Relaxed structures from a DFT study of these cases:
- a 2-atom Au cluster on α-cristobalite SiO2(101) with 4.9 F per nm²
- a single Au adatom on α-cristobalite SiO2(101) with 4.9 F per nm²
- a 3-atom Au cluster on α-cristobalite SiO2(101) with 4.9 F per nm²
- a 4-atom Au cluster on α-cristobalite SiO2(101) with 4.9 F per nm²
- a 5-atom Au cluster on α-cristobalite SiO2(101) with 4.9 F per nm²
- a 6-atom Au cluster on α-cristobalite SiO2(101) with 4.9 F per nm²

They can include metastable forms and reference structures, such as a clean host or a free molecule. Learned potentials proposed many of the starting structures, and made any amorphous part.

A slab (Au6F8H8O56Si32), relaxed in r2SCAN+rVV10 with the first 40 atoms held:
110
Lattice="12.8567 0 0 -2.0524 12.6918 0 0 0 26.7" pbc="T T F"
H 7.08 2.814 2
H 3.353 5.987 2
H -0.375 9.16 2
H 8.755 12.333 2
H 1.73 0.184 2.474
H 10.859 3.357 2.474
H 7.132 6.53 2.474
H 3.405 9.703 2.474
O 5.86 1.102 3.332
O 2.133 4.275 3.332
O 11.262 7.448 3.332
O 7.535 10.621 3.332
Si 6.589 2.542 3.355
Si 2.862 5.715 3.355
Si -0.866 8.888 3.355
Si 8.264 12.061 3.355
Si 2.254 0.294 3.843
O 9.267 0.518 3.774
Si 11.383 3.467 3.843
O 5.539 3.691 3.774
Si 7.656 6.64 3.843
O 1.812 6.864 3.774
Si 3.929 9.813 3.843
O 10.941 10.037 3.774
O 0 2.816 3.898
O 9.129 5.989 3.898
O 5.402 9.162 3.898
O 1.675 12.335 3.898
Si 5.232 0.017 4.345
O 2.383 1.84 4.29
Si 1.505 3.19 4.345
O 11.512 5.013 4.29
Si 10.634 6.363 4.345
O 7.785 8.186 4.29
Si 6.907 9.536 4.345
O 4.058 11.359 4.29
O 7.806 2.578 4.414
O 4.078 5.75 4.414
O 0.351 8.923 4.414
O 9.48 12.096 4.414
Si 5.376 4.892 4.846
Si 1.649 8.066 4.843
Si 10.777 11.237 4.845
Si 9.104 1.718 4.854
O 10.408 2.674 4.865
O 6.68 5.846 4.867
O 2.953 9.02 4.866
O -0.774 12.191 4.866
O 5.25 0.653 5.83
O 1.536 3.822 5.835
O 10.651 7 5.833
O 6.97 10.161 5.828
O 5.164 4.301 6.332
O 1.445 7.472 6.328
O 10.57 10.635 6.326
O 8.918 1.144 6.351
Si 4.684 0.378 7.314
O 0.223 2.111 7.296
Si 0.973 3.542 7.322
O 9.373 5.265 7.294
Si 10.093 6.713 7.321
O 5.626 8.46 7.293
Si 6.372 9.894 7.298
O 1.875 11.642 7.308
O 5.32 11.067 7.628
O 3.649 1.542 7.731
O -0.066 4.703 7.745
Si 5.774 4.462 7.821
Si 2.054 7.638 7.816
O 9.045 7.862 7.758
Si -1.686 10.792 7.819
Si 9.492 1.277 7.864
O 7.242 3.801 7.89
O 3.521 6.972 7.897
O -0.217 10.127 7.901
O 10.974 0.642 7.955
O 5.923 6.016 8.233
O 2.197 9.193 8.224
O -1.533 12.348 8.219
Si 12.499 1.001 8.312
O 9.614 2.829 8.303
Si 8.746 4.181 8.314
Si 5.032 7.352 8.298
Si 1.291 10.519 8.304
O 5.898 0.407 8.373
O 2.175 3.575 8.4
O 11.31 6.754 8.383
O 7.563 9.925 8.388
Si 5.139 12.218 8.749
O 8.502 0.452 8.829
Si 3.494 2.741 8.799
O 4.785 3.699 8.838
Si -0.231 5.923 8.788
O 1.064 6.873 8.828
Si 8.874 9.087 8.802
O 10.178 10.027 8.829
F 8.772 4.853 9.738
F -0.215 1.583 9.765
F 5.082 7.928 9.76
F 1.335 11.086 9.769
F 4.853 11.467 10.098
F 3.32 2.153 10.244
F -0.417 5.366 10.247
F 8.671 8.521 10.253
Au 6.432 2.053 11.545
Au 8.875 2.854 11.938
Au 8.218 0.228 12.111
Au 8.07 11.141 12.062
Au 10.844 0.937 12.242
Au 11.38 3.466 12.173

A slab (Au6F8H8O56Si32), relaxed in r2SCAN+rVV10 with the first 40 atoms held:
110
Lattice="12.8567 0 0 -2.0524 12.6918 0 0 0 26.7" pbc="T T F"
H 7.08 2.814 2
H 3.353 5.987 2
H -0.375 9.16 2
H 8.755 12.333 2
H 1.73 0.184 2.474
H 10.859 3.357 2.474
H 7.132 6.53 2.474
H 3.405 9.703 2.474
O 5.86 1.102 3.332
O 2.133 4.275 3.332
O 11.262 7.448 3.332
O 7.535 10.621 3.332
Si 6.589 2.542 3.355
Si 2.862 5.715 3.355
Si -0.866 8.888 3.355
Si 8.264 12.061 3.355
Si 2.254 0.294 3.843
O 9.267 0.518 3.774
Si 11.383 3.467 3.843
O 5.539 3.691 3.774
Si 7.656 6.64 3.843
O 1.812 6.864 3.774
Si 3.929 9.813 3.843
O 10.941 10.037 3.774
O 0 2.816 3.898
O 9.129 5.989 3.898
O 5.402 9.162 3.898
O 1.675 12.335 3.898
Si 5.232 0.017 4.345
O 2.383 1.84 4.29
Si 1.505 3.19 4.345
O 11.512 5.013 4.29
Si 10.634 6.363 4.345
O 7.785 8.186 4.29
Si 6.907 9.536 4.345
O 4.058 11.359 4.29
O 7.806 2.578 4.414
O 4.078 5.75 4.414
O 0.351 8.923 4.414
O 9.48 12.096 4.414
Si 9.104 1.719 4.846
Si 5.376 4.891 4.845
Si 1.65 8.065 4.848
Si 10.778 11.238 4.846
O 10.407 2.675 4.867
O 6.68 5.846 4.867
O 2.955 9.019 4.865
O -0.775 12.192 4.866
O 5.276 0.671 5.823
O 1.53 3.81 5.838
O 10.658 6.992 5.834
O 6.933 10.157 5.838
O 8.906 1.122 6.331
O 5.168 4.293 6.327
O 1.46 7.476 6.338
O 10.566 10.647 6.331
O 1.904 11.602 7.187
Si 4.689 0.35 7.292
O 0.208 2.11 7.325
Si 0.969 3.536 7.325
O 9.346 5.277 7.305
Si 10.097 6.708 7.318
O 5.641 8.439 7.326
Si 6.374 9.88 7.324
O 3.637 1.494 7.726
O -0.066 4.703 7.733
O 9.056 7.868 7.738
O 5.324 11.032 7.733
Si 9.498 1.274 7.828
Si 5.771 4.43 7.821
Si 2.051 7.64 7.838
Si -1.679 10.802 7.822
O 10.965 0.609 7.923
O 7.244 3.775 7.892
O 3.521 6.981 7.938
O -0.211 10.137 7.872
O 9.647 2.83 8.241
O 5.914 5.982 8.245
O 2.189 9.199 8.236
Si 1.301 10.539 8.244
O -1.532 12.354 8.236
Si 12.478 0.99 8.324
Si 8.751 4.162 8.303
Si 5.041 7.328 8.324
O 5.878 0.364 8.384
O 2.183 3.557 8.388
O 11.305 6.733 8.385
O 7.58 9.92 8.394
O 8.49 0.509 8.824
Si 3.485 2.7 8.791
O 4.789 3.642 8.822
Si -0.234 5.905 8.8
O 1.066 6.846 8.83
Si 8.893 9.08 8.792
O 10.18 10.035 8.826
Si 5.15 12.238 8.793
F 1.372 11.259 9.637
F 12.531 1.556 9.79
F 8.793 4.744 9.764
F 5.135 7.889 9.796
F 3.284 2.118 10.233
F -0.448 5.293 10.23
F 8.678 8.482 10.233
F 4.969 11.651 10.236
Au 11.337 8.046 11.335
Au 1.004 8.512 11.656
Au 3.487 9.21 11.877
Au -0.898 10.472 12.006
Au 1.753 11.007 12.565
Au 1.965 0.141 12.672

A slab (Au6F8H8O56Si32), relaxed in r2SCAN+rVV10 with the first 40 atoms held:
110
Lattice="12.8567 0 0 -2.0524 12.6918 0 0 0 26.7" pbc="T T F"
H 7.08 2.814 2
H 3.353 5.987 2
H -0.375 9.16 2
H 8.755 12.333 2
H 1.73 0.184 2.474
H 10.859 3.357 2.474
H 7.132 6.53 2.474
H 3.405 9.703 2.474
O 5.86 1.102 3.332
O 2.133 4.275 3.332
O 11.262 7.448 3.332
O 7.535 10.621 3.332
Si 6.589 2.542 3.355
Si 2.862 5.715 3.355
Si -0.866 8.888 3.355
Si 8.264 12.061 3.355
Si 2.254 0.294 3.843
O 9.267 0.518 3.774
Si 11.383 3.467 3.843
O 5.539 3.691 3.774
Si 7.656 6.64 3.843
O 1.812 6.864 3.774
Si 3.929 9.813 3.843
O 10.941 10.037 3.774
O 0 2.816 3.898
O 9.129 5.989 3.898
O 5.402 9.162 3.898
O 1.675 12.335 3.898
Si 5.232 0.017 4.345
O 2.383 1.84 4.29
Si 1.505 3.19 4.345
O 11.512 5.013 4.29
Si 10.634 6.363 4.345
O 7.785 8.186 4.29
Si 6.907 9.536 4.345
O 4.058 11.359 4.29
O 7.806 2.578 4.414
O 4.078 5.75 4.414
O 0.351 8.923 4.414
O 9.48 12.096 4.414
Si 9.103 1.718 4.845
Si 5.377 4.892 4.848
Si 1.649 8.065 4.846
Si 10.779 11.238 4.846
O 10.408 2.673 4.867
O 6.681 5.845 4.865
O 2.953 9.02 4.865
O -0.775 12.193 4.866
O 5.257 0.637 5.838
O 1.529 3.82 5.833
O 10.661 6.983 5.838
O 6.951 10.192 5.823
O 8.896 1.123 6.329
O 5.181 4.301 6.336
O 1.44 7.475 6.332
O 10.581 10.641 6.331
O 5.634 8.426 7.181
Si 4.696 0.361 7.325
O 0.218 2.103 7.302
Si 0.967 3.535 7.316
O 9.368 5.263 7.327
Si 10.101 6.704 7.325
Si 6.364 9.866 7.29
O 1.883 11.627 7.326
O 3.662 1.528 7.734
O -0.074 4.693 7.736
O 9.053 7.857 7.734
O 5.311 11.008 7.728
Si 9.497 1.26 7.824
Si 5.776 4.462 7.833
Si 2.05 7.627 7.824
Si -1.686 10.792 7.829
O 10.97 0.607 7.895
O 7.246 3.801 7.923
O 3.519 6.965 7.878
O -0.218 10.129 7.927
O 5.918 6.02 8.235
Si 5.035 7.363 8.241
O 2.195 9.18 8.24
O -1.538 12.347 8.244
Si 12.479 0.99 8.303
O 9.636 2.81 8.256
Si 8.76 4.155 8.324
Si 1.296 10.508 8.325
O 5.91 0.382 8.389
O 2.177 3.559 8.382
O 11.308 6.744 8.395
O 7.553 9.88 8.382
O 8.516 0.466 8.822
Si 3.493 2.731 8.799
O 4.794 3.671 8.832
Si -0.236 5.903 8.793
O 1.051 6.859 8.825
Si 8.876 9.062 8.793
O 10.164 10.026 8.825
Si 5.16 12.216 8.79
F 5.121 8.081 9.633
F 12.524 1.573 9.764
F 8.83 4.723 9.793
F 1.35 11.076 9.792
F 3.278 2.117 10.229
F -0.449 5.306 10.233
F 8.694 8.477 10.237
F 4.959 11.637 10.233
Au 2.23 4.811 11.331
Au 4.725 5.377 11.715
Au 2.743 7.285 11.899
Au 7.168 6.161 12.041
Au 3.449 9.705 12.459
Au 5.345 7.934 12.556

A slab (Au6F8H8O56Si32), relaxed in r2SCAN+rVV10 with the first 40 atoms held:
110
Lattice="12.8567 0 0 -2.0524 12.6918 0 0 0 26.7" pbc="T T F"
H 7.08 2.814 2
H 3.353 5.987 2
H -0.375 9.16 2
H 8.755 12.333 2
H 1.73 0.184 2.474
H 10.859 3.357 2.474
H 7.132 6.53 2.474
H 3.405 9.703 2.474
O 5.86 1.102 3.332
O 2.133 4.275 3.332
O 11.262 7.448 3.332
O 7.535 10.621 3.332
Si 6.589 2.542 3.355
Si 2.862 5.715 3.355
Si -0.866 8.888 3.355
Si 8.264 12.061 3.355
Si 2.254 0.294 3.843
O 9.267 0.518 3.774
Si 11.383 3.467 3.843
O 5.539 3.691 3.774
Si 7.656 6.64 3.843
O 1.812 6.864 3.774
Si 3.929 9.813 3.843
O 10.941 10.037 3.774
O 0 2.816 3.898
O 9.129 5.989 3.898
O 5.402 9.162 3.898
O 1.675 12.335 3.898
Si 5.232 0.017 4.345
O 2.383 1.84 4.29
Si 1.505 3.19 4.345
O 11.512 5.013 4.29
Si 10.634 6.363 4.345
O 7.785 8.186 4.29
Si 6.907 9.536 4.345
O 4.058 11.359 4.29
O 7.806 2.578 4.414
O 4.078 5.75 4.414
O 0.351 8.923 4.414
O 9.48 12.096 4.414
Si 9.104 1.719 4.845
Si 5.376 4.891 4.843
Si 1.651 8.065 4.849
Si 10.777 11.238 4.846
O 10.407 2.675 4.866
O 6.68 5.846 4.867
O 2.955 9.019 4.864
O -0.775 12.192 4.865
O 5.274 0.668 5.825
O 1.528 3.808 5.839
O 10.659 6.991 5.834
O 6.933 10.155 5.839
O 8.905 1.123 6.329
O 5.164 4.288 6.323
O 1.469 7.478 6.34
O 10.562 10.648 6.33
O 1.9 11.591 7.179
Si 4.685 0.338 7.292
O 0.204 2.097 7.311
Si 0.963 3.525 7.324
O 9.338 5.268 7.29
Si 10.091 6.699 7.315
O 5.636 8.43 7.315
Si 6.37 9.87 7.323
O 3.63 1.478 7.732
O -0.074 4.686 7.738
O 9.05 7.858 7.735
O 5.321 11.021 7.734
Si 9.491 1.271 7.829
Si 5.765 4.422 7.817
Si 2.046 7.638 7.846
Si -1.688 10.796 7.824
O 10.958 0.606 7.927
O 7.238 3.767 7.889
O -0.219 10.133 7.872
O 3.518 6.984 7.959
O 9.64 2.826 8.246
O 5.909 5.974 8.239
Si 1.292 10.537 8.245
O -1.542 12.347 8.244
Si 12.472 0.987 8.32
Si 8.744 4.159 8.297
Si 5.043 7.323 8.324
O 2.176 9.196 8.251
O 5.871 0.348 8.386
O 2.174 3.539 8.39
O 11.294 6.717 8.386
O 7.574 9.906 8.396
O 8.482 0.504 8.819
Si 3.48 2.688 8.792
O 4.781 3.634 8.815
Si -0.243 5.892 8.801
O 1.055 6.835 8.824
Si 8.888 9.067 8.792
O 10.172 10.025 8.824
Si 5.146 12.228 8.795
F 1.356 11.273 9.63
F 12.531 1.567 9.78
F 8.786 4.753 9.753
F 5.166 7.885 9.794
F 3.286 2.117 10.239
F -0.454 5.285 10.233
F 8.675 8.469 10.233
F 4.972 11.645 10.239
Au 11.321 8.055 11.355
Au 0.997 8.468 11.656
Au 3.496 9.109 11.855
Au -0.856 10.472 12.009
Au 1.812 10.951 12.537
Au 2.072 0.13 12.629

A slab (Au6F8H8O56Si32), relaxed in r2SCAN+rVV10 with the first 40 atoms held:
110
Lattice="12.8567 0 0 -2.0524 12.6918 0 0 0 26.7" pbc="T T F"
H 7.08 2.814 2
H 3.353 5.987 2
H -0.375 9.16 2
H 8.755 12.333 2
H 1.73 0.184 2.474
H 10.859 3.357 2.474
H 7.132 6.53 2.474
H 3.405 9.703 2.474
O 5.86 1.102 3.332
O 2.133 4.275 3.332
O 11.262 7.448 3.332
O 7.535 10.621 3.332
Si 6.589 2.542 3.355
Si 2.862 5.715 3.355
Si -0.866 8.888 3.355
Si 8.264 12.061 3.355
Si 2.254 0.294 3.843
O 9.267 0.518 3.774
Si 11.383 3.467 3.843
O 5.539 3.691 3.774
Si 7.656 6.64 3.843
O 1.812 6.864 3.774
Si 3.929 9.813 3.843
O 10.941 10.037 3.774
O 0 2.816 3.898
O 9.129 5.989 3.898
O 5.402 9.162 3.898
O 1.675 12.335 3.898
Si 5.232 0.017 4.345
O 2.383 1.84 4.29
Si 1.505 3.19 4.345
O 11.512 5.013 4.29
Si 10.634 6.363 4.345
O 7.785 8.186 4.29
Si 6.907 9.536 4.345
O 4.058 11.359 4.29
O 7.806 2.578 4.414
O 4.078 5.75 4.414
O 0.351 8.923 4.414
O 9.48 12.096 4.414
Si 9.103 1.72 4.844
Si 5.375 4.891 4.844
Si 10.777 11.238 4.845
O 10.408 2.673 4.866
O 6.679 5.846 4.866
Si 1.651 8.064 4.855
O 2.954 9.02 4.863
O -0.774 12.191 4.866
O 5.268 0.67 5.824
O 1.557 3.807 5.832
O 10.649 6.991 5.835
O 6.934 10.166 5.835
O 8.895 1.127 6.329
O 5.162 4.284 6.322
O 10.558 10.651 6.331
O 1.474 7.489 6.353
O 1.885 11.621 7.212
Si 4.674 0.368 7.294
O 0.185 2.136 7.309
Si 0.961 3.556 7.307
O 9.326 5.288 7.314
Si 10.086 6.715 7.321
O 5.622 8.446 7.293
Si 6.362 9.88 7.315
O -0.062 4.751 7.644
O 3.629 1.519 7.723
O 9.05 7.882 7.737
O 5.315 11.035 7.732
Si 9.484 1.285 7.826
Si 5.757 4.436 7.817
Si -1.696 10.822 7.822
O 10.951 0.622 7.917
O 7.227 3.775 7.899
Si 2.037 7.654 7.868
O -0.23 10.16 7.894
O 3.512 7.01 7.991
O 9.63 2.838 8.244
O 5.907 5.992 8.216
O -1.55 12.377 8.227
Si 12.462 1.017 8.31
Si 8.732 4.17 8.31
Si 5.047 7.344 8.322
O 2.161 9.218 8.261
Si 1.281 10.56 8.27
O 5.868 0.375 8.384
O 2.153 3.568 8.394
O 11.292 6.744 8.388
O 7.562 9.917 8.396
O 8.481 0.513 8.824
Si 3.464 2.722 8.793
O 4.765 3.667 8.822
Si -0.248 5.898 8.77
O 1.038 6.858 8.846
Si 8.884 9.09 8.79
O 10.166 10.057 8.835
Si 5.139 12.248 8.781
F 1.336 11.296 9.663
F 12.516 1.582 9.775
F 8.769 4.745 9.773
F 5.233 7.915 9.776
F -0.473 5.163 10.135
F 3.27 2.127 10.228
F 8.698 8.513 10.245
F 4.951 11.665 10.234
Au 11.265 8.397 11.508
Au 0.897 9.116 11.621
Au 3.441 9.637 11.573
Au 2.782 7.272 12.39
Au 0.088 6.701 12.558
Au 1.91 4.966 13.188

A slab (Au6F8H8O56Si32), relaxed in PBEsol with the first 40 atoms held:
110
Lattice="12.8567 0 0 -2.0524 12.6918 0 0 0 26.7" pbc="T T F"
H 7.08 2.814 2
H 3.353 5.987 2
H -0.375 9.16 2
H 8.755 12.333 2
H 1.73 0.184 2.474
H 10.859 3.357 2.474
H 7.132 6.53 2.474
H 3.405 9.703 2.474
O 5.86 1.102 3.332
O 2.133 4.275 3.332
O 11.262 7.448 3.332
O 7.535 10.621 3.332
Si 6.589 2.542 3.355
Si 2.862 5.715 3.355
Si -0.866 8.888 3.355
Si 8.264 12.061 3.355
Si 2.254 0.294 3.843
O 9.267 0.518 3.774
Si 11.383 3.467 3.843
O 5.539 3.691 3.774
Si 7.656 6.64 3.843
O 1.812 6.864 3.774
Si 3.929 9.813 3.843
O 10.941 10.037 3.774
O 0 2.816 3.898
O 9.129 5.989 3.898
O 5.402 9.162 3.898
O 1.675 12.335 3.898
Si 5.232 0.017 4.345
O 2.383 1.84 4.29
Si 1.505 3.19 4.345
O 11.512 5.013 4.29
Si 10.634 6.363 4.345
O 7.785 8.186 4.29
Si 6.907 9.536 4.345
O 4.058 11.359 4.29
O 7.806 2.578 4.414
O 4.078 5.75 4.414
O 0.351 8.923 4.414
O 9.48 12.096 4.414
Si 9.106 1.718 4.858
O 10.414 2.676 4.883
Si 5.379 4.891 4.857
O 6.687 5.848 4.883
Si 1.652 8.064 4.86
O 2.96 9.02 4.881
Si 10.781 11.237 4.859
O -0.769 12.195 4.882
O 5.266 0.649 5.843
O 1.533 3.808 5.847
O 10.665 6.984 5.847
O 6.936 10.153 5.849
O 8.902 1.131 6.353
O 5.171 4.302 6.352
O 1.451 7.484 6.36
O 10.575 10.648 6.354
Si 4.699 0.362 7.334
Si 0.973 3.546 7.345
Si 10.105 6.717 7.343
Si 6.381 9.889 7.348
O 1.901 11.615 7.306
O 0.208 2.117 7.356
O 9.347 5.285 7.353
O 5.635 8.451 7.365
O 3.645 1.522 7.748
O -0.067 4.722 7.743
O 9.061 7.888 7.747
O 5.333 11.056 7.748
O 10.969 0.601 7.942
Si 9.504 1.285 7.855
O 7.247 3.772 7.927
Si 5.777 4.447 7.852
O 3.522 6.96 7.949
Si 2.053 7.639 7.864
O -0.206 10.129 7.929
Si -1.672 10.809 7.854
O 9.668 2.84 8.284
O 5.934 5.999 8.29
O 2.208 9.192 8.295
Si 1.303 10.527 8.347
O -1.517 12.364 8.278
O 5.899 0.405 8.421
Si 12.478 0.999 8.365
O 2.184 3.584 8.419
Si 8.753 4.167 8.358
O 11.31 6.762 8.424
Si 5.034 7.336 8.369
O 7.589 9.942 8.426
Si 3.489 2.721 8.827
Si -0.233 5.911 8.833
Si 8.901 9.086 8.825
Si 5.163 12.252 8.829
O 8.508 0.526 8.876
O 4.795 3.669 8.872
O 1.069 6.86 8.882
O 10.195 10.043 8.878
F 12.516 1.558 9.841
F 8.786 4.734 9.833
F 5.092 7.891 9.849
F 1.352 11.156 9.793
F 3.282 2.135 10.273
F -0.453 5.29 10.266
F 8.687 8.478 10.268
F 4.97 11.656 10.274
Au 11.332 7.971 11.74
Au 0.99 8.382 12.146
Au 3.473 8.985 12.512
Au -0.881 10.302 12.653
Au 1.76 10.821 13.106
Au -0.073 12.589 13.539

A slab (Au6F8H8O56Si32), relaxed in rev-vdW-DF2 with the first 40 atoms held:
110
Lattice="12.8567 0 0 -2.0524 12.6918 0 0 0 26.7" pbc="T T F"
H 7.08 2.814 2
H 3.353 5.987 2
H -0.375 9.16 2
H 8.755 12.333 2
H 1.73 0.184 2.474
H 10.859 3.357 2.474
H 7.132 6.53 2.474
H 3.405 9.703 2.474
O 5.86 1.102 3.332
O 2.133 4.275 3.332
O 11.262 7.448 3.332
O 7.535 10.621 3.332
Si 6.589 2.542 3.355
Si 2.862 5.715 3.355
Si -0.866 8.888 3.355
Si 8.264 12.061 3.355
Si 2.254 0.294 3.843
O 9.267 0.518 3.774
Si 11.383 3.467 3.843
O 5.539 3.691 3.774
Si 7.656 6.64 3.843
O 1.812 6.864 3.774
Si 3.929 9.813 3.843
O 10.941 10.037 3.774
O 0 2.816 3.898
O 9.129 5.989 3.898
O 5.402 9.162 3.898
O 1.675 12.335 3.898
Si 5.232 0.017 4.345
O 2.383 1.84 4.29
Si 1.505 3.19 4.345
O 11.512 5.013 4.29
Si 10.634 6.363 4.345
O 7.785 8.186 4.29
Si 6.907 9.536 4.345
O 4.058 11.359 4.29
O 7.806 2.578 4.414
O 4.078 5.75 4.414
O 0.351 8.923 4.414
O 9.48 12.096 4.414
Si 9.105 1.715 4.864
O 10.415 2.675 4.892
Si 5.377 4.887 4.863
O 6.688 5.847 4.893
Si 1.651 8.061 4.867
O 2.962 9.02 4.891
Si 10.779 11.233 4.866
O -0.767 12.193 4.891
O 5.271 0.669 5.838
O 1.534 3.816 5.848
O 10.661 6.997 5.846
O 6.932 10.165 5.848
O 8.895 1.11 6.355
O 5.158 4.279 6.352
O 1.449 7.466 6.365
O 10.559 10.633 6.357
O 1.89 11.59 7.226
Si 4.673 0.351 7.315
O 0.199 2.098 7.335
Si 0.955 3.538 7.339
O 9.337 5.269 7.32
Si 10.085 6.714 7.336
O 5.625 8.432 7.335
Si 6.358 9.884 7.339
O 3.602 1.498 7.738
O -0.098 4.708 7.732
O 9.025 7.875 7.745
O 5.291 11.039 7.742
Si 9.497 1.26 7.861
O 7.245 3.737 7.923
Si 5.771 4.415 7.854
Si 2.048 7.621 7.875
O -0.213 10.095 7.92
Si -1.682 10.783 7.86
O 10.964 0.57 7.952
O 3.519 6.939 7.968
O 9.674 2.822 8.278
Si 8.754 4.151 8.339
O 5.939 5.975 8.28
O 2.21 9.184 8.293
Si 1.301 10.523 8.304
O -1.509 12.343 8.277
O 5.857 0.383 8.428
Si 12.48 0.979 8.358
O 2.161 3.576 8.427
O 11.285 6.755 8.429
Si 5.042 7.318 8.358
O 7.56 9.942 8.429
Si 3.462 2.697 8.829
Si -0.257 5.896 8.832
Si 8.868 9.076 8.83
Si 5.13 12.235 8.832
O 8.482 0.507 8.873
O 4.781 3.637 8.87
O 1.052 6.842 8.885
O 10.175 10.023 8.882
F 1.364 11.224 9.721
F 12.529 1.559 9.833
F 8.792 4.742 9.812
F 5.13 7.893 9.838
F 3.255 2.098 10.276
F -0.475 5.256 10.263
F 8.637 8.46 10.274
F 4.942 11.63 10.281
Au 11.302 7.981 11.674
Au 0.994 8.467 11.973
Au 3.501 9.148 12.242
Au -0.929 10.437 12.327
Au 1.75 11.008 12.808
Au 1.926 0.13 13.019

A slab (Au6F8H8O56Si32), relaxed in PBEsol with the first 40 atoms held:
110
Lattice="12.8567 0 0 -2.0524 12.6918 0 0 0 26.7" pbc="T T F"
H 7.08 2.814 2
H 3.353 5.987 2
H -0.375 9.16 2
H 8.755 12.333 2
H 1.73 0.184 2.474
H 10.859 3.357 2.474
H 7.132 6.53 2.474
H 3.405 9.703 2.474
O 5.86 1.102 3.332
O 2.133 4.275 3.332
O 11.262 7.448 3.332
O 7.535 10.621 3.332
Si 6.589 2.542 3.355
Si 2.862 5.715 3.355
Si -0.866 8.888 3.355
Si 8.264 12.061 3.355
Si 2.254 0.294 3.843
O 9.267 0.518 3.774
Si 11.383 3.467 3.843
O 5.539 3.691 3.774
Si 7.656 6.64 3.843
O 1.812 6.864 3.774
Si 3.929 9.813 3.843
O 10.941 10.037 3.774
O 0 2.816 3.898
O 9.129 5.989 3.898
O 5.402 9.162 3.898
O 1.675 12.335 3.898
Si 5.232 0.017 4.345
O 2.383 1.84 4.29
Si 1.505 3.19 4.345
O 11.512 5.013 4.29
Si 10.634 6.363 4.345
O 7.785 8.186 4.29
Si 6.907 9.536 4.345
O 4.058 11.359 4.29
O 7.806 2.578 4.414
O 4.078 5.75 4.414
O 0.351 8.923 4.414
O 9.48 12.096 4.414
Si 9.106 1.718 4.858
O 10.414 2.675 4.883
Si 5.379 4.891 4.857
O 6.687 5.848 4.883
Si 1.653 8.064 4.862
O 2.96 9.021 4.88
Si 10.781 11.237 4.857
O -0.769 12.194 4.882
O 5.271 0.65 5.842
O 1.539 3.805 5.847
O 10.658 6.98 5.85
O 6.942 10.158 5.847
O 8.9 1.13 6.354
O 5.168 4.301 6.351
O 1.455 7.488 6.364
O 10.569 10.649 6.352
Si 4.692 0.365 7.328
Si 0.968 3.553 7.343
O 5.628 8.445 7.339
Si 6.377 9.882 7.34
O 1.888 11.621 7.292
O 0.185 2.133 7.357
O 9.34 5.288 7.364
Si 10.106 6.717 7.35
O 3.646 1.53 7.739
O -0.059 4.743 7.721
O 5.327 11.047 7.746
O 9.063 7.891 7.754
Si -1.678 10.817 7.849
Si 9.495 1.284 7.858
O 7.239 3.771 7.933
Si 5.77 4.449 7.853
Si 2.048 7.646 7.872
O -0.215 10.131 7.935
O 10.96 0.6 7.952
O 3.516 6.968 7.965
O 9.655 2.838 8.291
O 5.929 6.002 8.287
O 2.205 9.204 8.297
Si 1.296 10.536 8.338
O -1.519 12.374 8.266
O 5.887 0.395 8.423
Si 12.47 1.006 8.363
O 2.173 3.58 8.425
Si 8.744 4.168 8.366
O 11.307 6.763 8.432
Si 5.034 7.343 8.364
O 7.577 9.932 8.428
Si 3.483 2.723 8.827
Si -0.233 5.914 8.832
Si 8.899 9.092 8.826
Si 5.154 12.245 8.822
O 8.499 0.517 8.875
O 4.783 3.679 8.873
O 1.058 6.877 8.888
O 10.186 10.063 8.88
F 12.515 1.552 9.844
F 8.771 4.727 9.843
F 5.121 7.919 9.833
F 1.344 11.187 9.778
F -0.44 5.252 10.245
F 3.286 2.123 10.268
F 8.707 8.51 10.284
F 4.956 11.646 10.271
Au 11.22 8.334 11.978
Au 0.838 9.066 12.114
Au 3.359 9.623 12.219
Au -0.002 6.695 13.138
Au 2.647 7.367 13.254
Au 1.762 5.133 14.202
